Relaxed surfaces of PbZrO4 (P2/c)

Miller indices refer to the conventional cell with roughly a = 5.0 Å, b = 5.8 Å, c = 5.4 Å, beta = 90.5°. A slab's termination, or an adsorbate's site, needn't be the most stable one. Unless it was free, the lattice is the bulk crystal's, which may come from another functional.

A (010) slab with H2O added as an adsorbate (2 H, 33 O, 8 Pb and 8 Zr atoms), relaxed in r2SCAN with the first 16 atoms held:
51
Lattice="4.9849 5.3592 0 -5.0135 5.3592 0 0 0 25.4925" pbc="T T F"
O -1.255 2.901 6.278
O -3.779 5.147 6.279
O 1.222 5.147 6.278
O -1.269 8.258 6.279
Pb -0.01 1.345 6.808
Pb -0.024 6.702 6.808
Zr -2.518 4.024 7.47
Zr 2.483 4.023 7.47
O 1.371 2.362 8.016
O -1.404 5.684 8.017
O 3.595 5.685 8.016
O 1.356 7.721 8.017
O -1.413 3.056 9.138
O -3.619 4.99 9.139
O 1.379 4.99 9.138
O -1.427 8.416 9.138
Zr -2.524 6.704 9.616
Zr 2.474 6.7 9.618
Pb -0.022 4.029 10.423
Pb -0.027 9.378 10.428
O 1.151 2.252 10.865
O -1.188 5.805 10.873
O 3.818 5.801 10.871
O 1.137 7.599 10.875
O -1.174 3.121 12.136
O -3.846 4.917 12.128
O 1.145 4.94 12.111
O -1.191 8.491 12.128
Pb 0 1.336 12.555
Pb -0.031 6.712 12.578
Zr -2.493 4.033 13.396
Zr 2.46 4.029 13.378
O 1.382 2.315 13.832
O 3.59 5.748 13.866
O -1.434 5.751 13.853
O 1.372 7.678 13.872
O -1.409 3.044 15.039
O -3.669 5.039 14.982
O 1.353 5.055 14.95
O -1.428 8.371 14.979
Zr -2.569 6.721 15.533
Zr 2.498 6.711 15.481
Pb -0.034 9.353 16.178
Pb 0.008 4.105 16.274
O 1.191 2.461 16.698
O -1.331 5.619 16.717
O 3.678 5.514 16.768
O 1.183 7.766 16.751
H 2.181 5.192 17.856
H 0.966 6.179 17.935
O 1.216 5.239 18.049

A (010) slab with H2O added as an adsorbate (2 H, 33 O, 8 Pb and 8 Zr atoms), relaxed in r2SCAN with the first 16 atoms held:
51
Lattice="4.9849 5.3592 0 -5.0135 5.3592 0 0 0 25.4925" pbc="T T F"
O -1.255 2.901 6.278
O -3.779 5.147 6.279
O 1.222 5.147 6.278
O -1.269 8.258 6.279
Pb -0.01 1.345 6.808
Pb -0.024 6.702 6.808
Zr -2.518 4.024 7.47
Zr 2.483 4.023 7.47
O 1.371 2.362 8.016
O -1.404 5.684 8.017
O 3.595 5.685 8.016
O 1.356 7.721 8.017
O -1.413 3.056 9.138
O -3.619 4.99 9.139
O 1.379 4.99 9.138
O -1.427 8.416 9.138
Zr -2.528 6.709 9.622
Zr 2.471 6.692 9.626
Pb -0.03 4.026 10.413
Pb -0.021 9.388 10.425
O 1.148 2.257 10.871
O -1.195 5.804 10.87
O 3.815 5.805 10.892
O 1.152 7.615 10.89
O 1.158 4.993 12.033
O -3.831 4.915 12.123
O -1.183 8.506 12.116
O -1.158 3.121 12.153
Pb 0.012 1.323 12.592
Pb -0.031 6.729 12.57
Zr 2.447 4.088 13.312
Zr -2.447 4.046 13.401
O 1.383 2.383 13.807
O -1.429 5.78 13.845
O 3.565 5.784 13.915
O 1.27 7.762 13.965
O 1.271 5.105 14.794
O -3.696 5.172 14.864
O -1.498 8.468 14.986
O -1.49 3.059 15.095
Zr -2.605 6.8 15.541
Zr 2.323 6.708 15.559
Pb 0.054 9.357 15.979
Pb -0.007 4.181 16.246
O 1.146 2.503 16.685
O -1.393 5.685 16.698
O 3.902 5.602 16.786
O 1.191 7.928 16.828
H 3.254 5.271 17.445
O 1.469 5.488 17.38
H 0.954 6.143 17.871

A (010) slab with NH3 added as an adsorbate (3 H, 1 N, 32 O, 8 Pb and 8 Zr atoms), relaxed in r2SCAN with the first 16 atoms held:
52
Lattice="4.9849 5.3592 0 -5.0135 5.3592 0 0 0 25.4925" pbc="T T F"
O -1.255 2.901 6.278
O -3.779 5.147 6.279
O 1.222 5.147 6.278
O -1.269 8.258 6.279
Pb -0.01 1.345 6.808
Pb -0.024 6.702 6.808
Zr -2.518 4.024 7.47
Zr 2.483 4.023 7.47
O 1.371 2.362 8.016
O -1.404 5.684 8.017
O 3.595 5.685 8.016
O 1.356 7.721 8.017
O -1.413 3.056 9.138
O -3.619 4.99 9.139
O 1.379 4.99 9.138
O -1.427 8.416 9.138
Zr -2.527 6.703 9.614
Zr 2.475 6.702 9.619
Pb -0.019 4.027 10.423
Pb -0.029 9.382 10.432
O 1.152 2.255 10.859
O -1.191 5.8 10.868
O 3.818 5.806 10.876
O 1.131 7.598 10.875
O -1.172 3.107 12.127
O -3.828 4.914 12.116
O 1.141 4.958 12.116
O -1.187 8.516 12.152
Pb 0.011 1.322 12.561
Pb -0.045 6.726 12.564
Zr -2.449 4.048 13.391
Zr 2.431 4.044 13.4
O 1.385 2.325 13.805
O -1.431 5.761 13.839
O 3.596 5.765 13.898
O 1.354 7.7 13.891
O -3.707 5.037 14.934
O 1.353 5.065 14.972
O -1.476 8.388 15.021
O -1.406 3.083 15.063
Zr 2.454 6.766 15.444
Zr -2.602 6.703 15.561
Pb 0.007 9.296 16.117
Pb 0.036 4.126 16.383
O 1.068 2.286 16.662
O -1.417 5.619 16.737
O 1.206 7.755 16.764
O 3.662 5.44 16.858
H 2.852 5.067 17.407
N 1.379 4.853 18.017
H 0.959 5.681 18.433
H 1.396 4.121 18.721

A (010) slab with NH3 added as an adsorbate (3 H, 1 N, 32 O, 8 Pb and 8 Zr atoms), relaxed in r2SCAN with the first 16 atoms held:
52
Lattice="4.9849 5.3592 0 -5.0135 5.3592 0 0 0 25.4925" pbc="T T F"
O -1.255 2.901 6.278
O -3.779 5.147 6.279
O 1.222 5.147 6.278
O -1.269 8.258 6.279
Pb -0.01 1.345 6.808
Pb -0.024 6.702 6.808
Zr -2.518 4.024 7.47
Zr 2.483 4.023 7.47
O 1.371 2.362 8.016
O -1.404 5.684 8.017
O 3.595 5.685 8.016
O 1.356 7.721 8.017
O -1.413 3.056 9.138
O -3.619 4.99 9.139
O 1.379 4.99 9.138
O -1.427 8.416 9.138
Zr -2.534 6.687 9.614
Zr 2.477 6.711 9.617
Pb 0.008 4 10.424
Pb -0.067 9.412 10.436
O 1.184 2.242 10.902
O -1.168 5.798 10.85
O 3.805 5.828 10.886
O 1.143 7.65 10.861
O -1.141 3.102 12.106
O 1.16 4.945 12.112
O -3.818 4.963 12.051
O -1.198 8.521 12.224
Pb -0.022 6.717 12.494
Pb 0.029 1.337 12.614
Zr -2.516 3.971 13.339
Zr 2.46 4.143 13.484
O -1.386 5.727 13.823
O 1.302 7.696 13.823
O 3.593 5.814 13.921
O 1.319 2.396 14.006
O -3.687 5.079 14.747
O -1.516 3.117 15.015
O 1.312 5.13 14.964
O -1.561 8.514 15.215
Zr -2.401 6.645 15.34
Zr 2.285 6.863 15.557
Pb -0.052 9.77 16.209
Pb 0.16 3.781 16.304
O -0.972 5.828 16.682
O 3.522 5.784 16.781
O 1.087 8.087 16.757
O -3.67 6.356 17.003
H -3.176 6.43 17.832
N -0.988 6.445 17.982
H -0.157 7.047 17.958
H -0.79 5.699 18.648

A (010) slab with NH3 added as an adsorbate (3 H, 1 N, 32 O, 8 Pb and 8 Zr atoms), relaxed in r2SCAN with the first 16 atoms held:
52
Lattice="4.9849 5.3592 0 -5.0135 5.3592 0 0 0 25.4925" pbc="T T F"
O -1.255 2.901 6.278
O -3.779 5.147 6.279
O 1.222 5.147 6.278
O -1.269 8.258 6.279
Pb -0.01 1.345 6.808
Pb -0.024 6.702 6.808
Zr -2.518 4.024 7.47
Zr 2.483 4.023 7.47
O 1.371 2.362 8.016
O -1.404 5.684 8.017
O 3.595 5.685 8.016
O 1.356 7.721 8.017
O -1.413 3.056 9.138
O -3.619 4.99 9.139
O 1.379 4.99 9.138
O -1.427 8.416 9.138
Zr -2.524 6.703 9.617
Zr 2.474 6.702 9.618
Pb -0.021 4.03 10.424
Pb -0.028 9.377 10.426
O 1.152 2.254 10.863
O -1.186 5.806 10.874
O 3.818 5.801 10.87
O 1.135 7.598 10.876
O -1.175 3.116 12.129
O -3.841 4.919 12.118
O 1.143 4.94 12.119
O -1.191 8.495 12.135
Pb 0.001 1.334 12.553
Pb -0.028 6.714 12.583
Zr -2.489 4.033 13.387
Zr 2.46 4.03 13.381
O 1.377 2.318 13.829
O -1.427 5.745 13.855
O 3.585 5.75 13.865
O 1.377 7.68 13.877
O -1.402 3.05 15.039
O -3.676 5.038 14.954
O 1.36 5.055 14.978
O -1.435 8.366 14.983
Zr -2.581 6.716 15.534
Zr 2.514 6.711 15.495
Pb -0.023 9.347 16.155
Pb 0.002 4.105 16.277
O 1.169 2.421 16.703
O -1.378 5.61 16.732
O 3.699 5.514 16.763
O 1.197 7.766 16.755
H 2.135 5.033 18.009
N 1.128 5.085 18.186
H 0.841 6.063 18.177
H 0.9 4.654 19.072

A (010) slab (32 O, 8 Pb and 8 Zr atoms), relaxed in r2SCAN with the first 16 atoms held:
48
Lattice="4.9849 5.3592 0 -5.0135 5.3592 0 0 0 25.4925" pbc="T T F"
O -1.255 2.901 6.278
O -3.779 5.147 6.279
O 1.222 5.147 6.278
O -1.269 8.258 6.279
Pb -0.01 1.345 6.808
Pb -0.024 6.702 6.808
Zr -2.518 4.024 7.47
Zr 2.483 4.023 7.47
O 1.371 2.362 8.016
O -1.404 5.684 8.017
O 3.595 5.685 8.016
O 1.356 7.721 8.017
O -1.413 3.056 9.138
O -3.619 4.99 9.139
O 1.379 4.99 9.138
O -1.427 8.416 9.138
Zr -2.523 6.703 9.619
Zr 2.475 6.703 9.619
Pb -0.017 4.024 10.424
Pb -0.031 9.382 10.424
O 1.153 2.246 10.873
O -1.186 5.802 10.873
O 3.814 5.802 10.872
O 1.137 7.603 10.872
O -1.178 3.122 12.123
O -3.855 4.925 12.122
O 1.145 4.925 12.122
O -1.192 8.481 12.122
Pb -0.01 1.344 12.572
Pb -0.024 6.703 12.574
Zr -2.516 4.023 13.377
Zr 2.483 4.023 13.376
O 1.387 2.31 13.857
O -1.42 5.735 13.857
O 3.577 5.736 13.856
O 1.373 7.669 13.857
O -1.396 3.004 14.978
O -3.637 5.042 14.979
O 1.362 5.042 14.979
O -1.411 8.364 14.979
Zr -2.525 6.704 15.527
Zr 2.477 6.7 15.526
Pb -0.018 4.024 16.186
Pb -0.029 9.38 16.187
O 1.227 2.467 16.716
O -1.263 5.58 16.717
O 3.737 5.576 16.716
O 1.215 7.824 16.717
